Relaxed surfaces of NiPtO3 (R-3)

Miller indices refer to the conventional cell with roughly a = 5.2 Å, c = 13.8 Å. A slab's termination, or an adsorbate's site, needn't be the most stable one. Unless it was free, the lattice is the bulk crystal's, which may come from another functional.

A (0001) slab with OH added as an adsorbate (1 H, 4 Ni, 13 O and 4 Pt atoms, net moment 1 μB), relaxed in r2SCAN+U with the first 6 atoms held:
22
Lattice="5.1647 0 0 -2.5823 4.4728 0 0 0 22.701" pbc="T T F"
Ni -2.579 4.468 6.293
O 3.335 0.046 6.687
O 0.963 1.558 6.688
O 3.459 2.857 6.688
Pt 0.003 2.978 7.727
Pt 2.587 1.488 7.867
O -0.84 1.609 8.931
O 1.611 2.933 8.93
O -0.76 4.394 8.929
Ni -2.577 4.469 9.748
Ni 0.002 2.98 10.468
O 3.559 0.059 11.276
O 0.844 1.353 11.269
O 3.335 3.058 11.271
Pt 2.573 1.49 12.335
Pt 2.578 4.465 12.488
O 1.71 0.126 13.502
O 4.194 1.403 13.512
O 1.742 2.93 13.454
Ni -0.049 2.978 14.154
H 3.482 2.223 15.642
O -1.099 2.992 15.62

A (0001) slab with OH added as an adsorbate (1 H, 4 Ni, 13 O and 4 Pt atoms, net moment 1 μB), relaxed in r2SCAN+U with the first 6 atoms held:
22
Lattice="5.1647 0 0 -2.5823 4.4728 0 0 0 22.701" pbc="T T F"
Ni -2.579 4.468 6.293
O 3.335 0.046 6.687
O 0.963 1.558 6.688
O 3.459 2.857 6.688
Pt 0.003 2.978 7.727
Pt 2.587 1.488 7.867
O -0.841 1.609 8.93
O 1.611 2.934 8.929
O -0.759 4.393 8.93
Ni -2.577 4.469 9.75
Ni 0.009 2.98 10.466
O 3.572 0.056 11.274
O 0.861 1.36 11.273
O 3.346 3.057 11.275
Pt 2.596 1.495 12.338
Pt 0.01 0.004 12.482
O 1.729 0.099 13.492
O 4.24 1.46 13.487
O 1.812 2.93 13.489
Ni 0.023 3.016 14.112
O 0.035 2.85 15.878
H -0.631 2.221 16.186

A (0001) slab with OH added as an adsorbate (1 H, 4 Ni, 13 O and 4 Pt atoms, net moment 1 μB), relaxed in r2SCAN+U with the first 6 atoms held:
22
Lattice="5.1647 0 0 -2.5823 4.4728 0 0 0 22.701" pbc="T T F"
Ni -2.579 4.468 6.293
O 3.335 0.046 6.687
O 0.963 1.558 6.688
O 3.459 2.857 6.688
Pt 0.003 2.978 7.727
Pt 2.587 1.488 7.867
O -0.841 1.611 8.929
O 1.611 2.936 8.929
O -0.762 4.393 8.93
Ni 0.001 0.003 9.748
Ni 0.002 2.991 10.469
O 3.565 0.069 11.271
O 0.855 1.371 11.27
O 3.333 3.063 11.268
Pt 2.578 1.498 12.342
Pt 0.002 0.004 12.481
O 1.746 0.059 13.434
O 1.761 2.942 13.449
O 4.197 1.406 13.515
Ni -0.027 2.956 14.196
O -0.269 2.524 15.911
H -0.789 1.727 16.06

A (0001) slab with OH added as an adsorbate (1 H, 4 Ni, 13 O and 4 Pt atoms, net moment 1 μB), relaxed in r2SCAN+U with the first 6 atoms held:
22
Lattice="5.1647 0 0 -2.5823 4.4728 0 0 0 22.701" pbc="T T F"
Ni -2.579 4.468 6.293
O 3.335 0.046 6.687
O 0.963 1.558 6.688
O 3.459 2.857 6.688
Pt 0.003 2.978 7.727
Pt 2.587 1.488 7.867
O -0.84 1.61 8.931
O 1.612 2.934 8.929
O -0.761 4.393 8.93
Ni -2.579 4.469 9.746
Ni 0.003 2.982 10.469
O 3.566 0.057 11.274
O 0.854 1.361 11.273
O 3.341 3.057 11.275
Pt 2.59 1.494 12.338
Pt 0.004 0.006 12.481
O 1.721 0.098 13.494
O 4.233 1.459 13.49
O 1.809 2.929 13.488
Ni 0.026 3.021 14.107
O -0.012 2.82 15.869
H -0.629 2.122 16.126

A (0001) slab with O added as an adsorbate (4 Ni, 13 O and 4 Pt atoms), relaxed in r2SCAN+U with the first 6 atoms held:
21
Lattice="5.1647 0 0 -2.5823 4.4728 0 0 0 22.701" pbc="T T F"
Ni -2.579 4.468 6.293
O 3.335 0.046 6.687
O 0.963 1.558 6.688
O 3.459 2.857 6.688
Pt 0.003 2.978 7.727
Pt 2.587 1.488 7.867
O -0.84 1.609 8.931
O 1.612 2.934 8.931
O -0.762 4.394 8.928
Ni -2.577 4.469 9.748
Ni -0.002 2.985 10.462
O 3.559 0.056 11.275
O 0.85 1.364 11.271
O 3.352 3.065 11.286
Pt 2.597 1.476 12.345
Pt 0.012 0.027 12.487
O 1.743 2.949 13.442
O 1.693 0.119 13.528
O 4.196 1.44 13.523
Ni -0.074 2.994 14.192
O 1.772 2.874 14.885

A (0001) slab with O added as an adsorbate (4 Ni, 13 O and 4 Pt atoms, net moment 2 μB), relaxed in r2SCAN+U with the first 6 atoms held:
21
Lattice="5.1647 0 0 -2.5823 4.4728 0 0 0 22.701" pbc="T T F"
Ni -2.579 4.468 6.293
O 3.335 0.046 6.687
O 0.963 1.558 6.688
O 3.459 2.857 6.688
Pt 0.003 2.978 7.727
Pt 2.587 1.488 7.867
O -0.84 1.61 8.931
O 1.612 2.934 8.928
O -0.76 4.393 8.93
Ni -2.579 4.47 9.747
Ni 0.003 2.982 10.469
O 3.57 0.052 11.274
O 0.855 1.357 11.274
O 3.336 3.049 11.274
Pt 2.586 1.482 12.338
Pt -2.574 4.467 12.482
O 1.752 0.047 13.458
O 4.204 1.409 13.508
O 1.844 2.932 13.509
Ni 0.012 2.95 14.125
O 0.567 1.934 15.486

A (0001) slab with O added as an adsorbate (4 Ni, 13 O and 4 Pt atoms), relaxed in r2SCAN+U with the first 6 atoms held:
21
Lattice="5.1647 0 0 -2.5823 4.4728 0 0 0 22.701" pbc="T T F"
Ni -2.579 4.468 6.293
O 3.335 0.046 6.687
O 0.963 1.558 6.688
O 3.459 2.857 6.688
Pt 0.003 2.978 7.727
Pt 2.587 1.488 7.867
O -0.839 1.61 8.931
O 1.611 2.935 8.928
O -0.76 4.393 8.929
Ni -2.578 4.469 9.746
Ni 0.001 2.981 10.467
O 3.565 0.059 11.271
O 0.852 1.358 11.27
O 3.334 3.056 11.27
Pt 2.582 1.491 12.335
Pt 2.582 4.471 12.479
O 1.736 0.081 13.475
O 4.229 1.451 13.484
O 1.789 2.934 13.48
Ni -0.005 2.982 14.122
O 0.172 2.974 15.842

A (0001) slab with O added as an adsorbate (4 Ni, 13 O and 4 Pt atoms, net moment 2 μB), relaxed in r2SCAN+U with the first 6 atoms held:
21
Lattice="5.1647 0 0 -2.5823 4.4728 0 0 0 22.701" pbc="T T F"
Ni -2.579 4.468 6.293
O 3.335 0.046 6.687
O 0.963 1.558 6.688
O 3.459 2.857 6.688
Pt 0.003 2.978 7.727
Pt 2.587 1.488 7.867
O -0.84 1.61 8.933
O 1.612 2.934 8.929
O -0.761 4.394 8.931
Ni -2.578 4.469 9.749
Ni 0.004 2.978 10.466
O 3.563 0.049 11.274
O 0.848 1.362 11.277
O 3.339 3.052 11.276
Pt 2.576 1.492 12.338
Pt 2.575 4.462 12.483
O 1.726 0.106 13.496
O 4.215 1.416 13.506
O 1.801 2.928 13.493
Ni -0.085 2.98 14.104
O 0.441 2.931 15.758

A (0001) slab with O2H added as an adsorbate (1 H, 4 Ni, 14 O and 4 Pt atoms, net moment 1 μB), relaxed in r2SCAN+U with the first 6 atoms held:
23
Lattice="5.1647 0 0 -2.5823 4.4728 0 0 0 22.701" pbc="T T F"
Ni -2.579 4.468 6.293
O 3.335 0.046 6.687
O 0.963 1.558 6.688
O 3.459 2.857 6.688
Pt 0.003 2.978 7.727
Pt 2.587 1.488 7.867
O -0.841 1.609 8.932
O 1.612 2.934 8.93
O -0.761 4.395 8.93
Ni -2.578 4.47 9.75
Ni 0.002 2.979 10.464
O 3.563 0.044 11.282
O 0.842 1.359 11.276
O 3.351 3.062 11.281
Pt 2.595 1.485 12.332
Pt 0.009 0.003 12.489
O 1.728 0.101 13.499
O 4.199 1.421 13.527
O 1.848 2.923 13.539
Ni -0.02 2.991 14.115
H 2.217 2.42 14.945
O 1.954 2.051 15.878
O 0.639 2.164 15.851

A (0001) slab with O2H added as an adsorbate (1 H, 4 Ni, 14 O and 4 Pt atoms, net moment 1 μB), relaxed in r2SCAN+U with the first 6 atoms held:
23
Lattice="5.1647 0 0 -2.5823 4.4728 0 0 0 22.701" pbc="T T F"
Ni -2.579 4.468 6.293
O 3.335 0.046 6.687
O 0.963 1.558 6.688
O 3.459 2.857 6.688
Pt 0.003 2.978 7.727
Pt 2.587 1.488 7.867
O -0.84 1.61 8.932
O 1.612 2.934 8.929
O -0.761 4.394 8.929
Ni -2.578 4.469 9.748
Ni 0.003 2.982 10.466
O 3.56 0.054 11.28
O 0.854 1.366 11.276
O 3.343 3.059 11.277
Pt 2.586 1.497 12.345
Pt 0.007 0.005 12.483
O 1.699 0.135 13.53
O 4.252 1.486 13.464
O 1.86 2.936 13.527
Ni 0.027 3 14.107
O 0.543 3.981 15.629
H 2.275 3.711 16.231
O 1.448 3.207 16.318

A (0001) slab with O2H added as an adsorbate (1 H, 4 Ni, 14 O and 4 Pt atoms, net moment 1 μB), relaxed in r2SCAN+U with the first 6 atoms held:
23
Lattice="5.1647 0 0 -2.5823 4.4728 0 0 0 22.701" pbc="T T F"
Ni -2.579 4.468 6.293
O 3.335 0.046 6.687
O 0.963 1.558 6.688
O 3.459 2.857 6.688
Pt 0.003 2.978 7.727
Pt 2.587 1.488 7.867
O -0.84 1.611 8.932
O 1.612 2.934 8.928
O -0.76 4.393 8.931
Ni -2.578 4.471 9.746
Ni 0.004 2.981 10.469
O 3.57 0.049 11.275
O 0.857 1.358 11.272
O 3.337 3.048 11.274
Pt 2.586 1.483 12.341
Pt -2.576 4.463 12.482
O 1.755 0.039 13.443
O 4.202 1.4 13.52
O 1.827 2.926 13.505
Ni -0.014 2.944 14.131
O 0.313 2.13 15.769
O 0.805 3.318 16.335
H 0.016 3.713 16.746

A (0001) slab with O2H added as an adsorbate (1 H, 4 Ni, 14 O and 4 Pt atoms, net moment 1 μB), relaxed in r2SCAN+U with the first 6 atoms held:
23
Lattice="5.1647 0 0 -2.5823 4.4728 0 0 0 22.701" pbc="T T F"
Ni -2.579 4.468 6.293
O 3.335 0.046 6.687
O 0.963 1.558 6.688
O 3.459 2.857 6.688
Pt 0.003 2.978 7.727
Pt 2.587 1.488 7.867
O -0.841 1.609 8.931
O 1.612 2.934 8.93
O -0.762 4.395 8.929
Ni -2.578 4.469 9.748
Ni -0.004 2.985 10.464
O 3.552 0.051 11.284
O 0.841 1.368 11.276
O 3.35 3.066 11.281
Pt 2.587 1.489 12.339
Pt 0.005 0.015 12.485
O 1.704 0.144 13.525
O 4.198 1.419 13.523
O 1.825 2.936 13.551
Ni -0.046 2.997 14.131
H 2.489 2.838 14.849
O 2.821 2.834 15.858
O -1.039 2.978 15.863

A (0001) slab (4 Ni, 12 O and 4 Pt atoms), relaxed in r2SCAN+U with the first 6 atoms held:
20
Lattice="5.1647 0 0 -2.5823 4.4728 0 0 0 22.701" pbc="T T F"
Ni -2.579 4.468 6.293
O 3.335 0.046 6.687
O 0.963 1.558 6.688
O 3.459 2.857 6.688
Pt 0.003 2.978 7.727
Pt 2.587 1.488 7.867
O -0.84 1.609 8.932
O 1.613 2.935 8.929
O -0.762 4.395 8.929
Ni -2.578 4.47 9.75
Ni 0.003 2.982 10.462
O 3.559 0.045 11.282
O 0.847 1.37 11.28
O 3.351 3.057 11.283
Pt 2.585 1.491 12.346
Pt 0.003 0.001 12.486
O 1.712 0.121 13.524
O 4.208 1.421 13.526
O 1.836 2.933 13.525
Ni 0.003 2.983 13.92
